Relaxed crystal structures

LiIr2Al4 (R-3m), relaxed in r2SCAN:
{"group": "R-3m", "cell": {"a": 4.232, "c": 20.151}, "sites": [["Al", "6c", 0, 0, 0.1303], ["Al", "6c", 0, 0, 0.3864], ["Li", "3a", 0, 0, 0], ["Ir", "6c", 0, 0, 0.2544]]}

LiCu2Al4 (R-3m), relaxed in r2SCAN:
{"group": "R-3m", "cell": {"a": 4.144, "c": 20.155}, "sites": [["Al", "6c", 0, 0, 0.1287], ["Al", "6c", 0, 0, 0.382], ["Li", "3a", 0, 0, 0], ["Cu", "6c", 0, 0, 0.2521]]}

LiPt2Al4 (R-3m), relaxed in PBEsol:
{"group": "R-3m", "cell": {"a": 4.239, "c": 20.486}, "sites": [["Al", "6c", 0, 0, 0.1287], ["Al", "6c", 0, 0, 0.3822], ["Li", "3a", 0, 0, 0], ["Pt", "6c", 0, 0, 0.2525]]}

Pt2CuAl4 (R-3m), relaxed in PBEsol:
{"group": "R-3m", "cell": {"a": 4.222, "c": 20.48}, "sites": [["Al", "6c", 0, 0, 0.1284], ["Al", "6c", 0, 0, 0.3803], ["Cu", "3a", 0, 0, 0], ["Pt", "6c", 0, 0, 0.2515]]}

MgPt2Al4 (R-3m), relaxed in PBEsol:
{"group": "R-3m", "cell": {"a": 4.299, "c": 20.884}, "sites": [["Al", "6c", 0, 0, 0.1319], ["Al", "6c", 0, 0, 0.3919], ["Mg", "3a", 0, 0, 0], ["Pt", "6c", 0, 0, 0.2526]]}

LiPd2Al4 (R-3m), relaxed in PBEsol:
{"group": "R-3m", "cell": {"a": 4.245, "c": 20.419}, "sites": [["Al", "6c", 0, 0, 0.129], ["Al", "6c", 0, 0, 0.3832], ["Li", "3a", 0, 0, 0], ["Pd", "6c", 0, 0, 0.253]]}

LiNi2Al4 (R-3m), relaxed in PBEsol:
{"group": "R-3m", "cell": {"a": 4.07, "c": 19.673}, "sites": [["Al", "6c", 0, 0, 0.1296], ["Al", "6c", 0, 0, 0.3828], ["Li", "3a", 0, 0, 0], ["Ni", "6c", 0, 0, 0.2531]]}

LiPd2Al4 (Fd-3m), relaxed in r2SCAN:
{"group": "Fd-3m", "origin": 2, "cell": {"a": 11.989}, "sites": [["Li", "16c", 0, 0, 0], ["Pd", "32e", 0.2475, 0.2475, 0.2475], ["Al", "8a", 0.125, 0.125, 0.125], ["Al", "8b", 0.375, 0.375, 0.375], ["Al", "48f", 0.3851, 0.125, 0.125]]}

LiPd2Al4 (R3m), relaxed in r2SCAN:
{"group": "R3m", "cell": {"a": 4.272, "c": 20.527}, "sites": [["Al", "3a", 0, 0, 0], ["Li", "3a", 0, 0, 0.1276], ["Al", "3a", 0, 0, 0.2545], ["Pd", "3a", 0, 0, 0.3884], ["Al", "3a", 0, 0, 0.5131], ["Pd", "3a", 0, 0, 0.6345], ["Al", "3a", 0, 0, 0.7634]]}
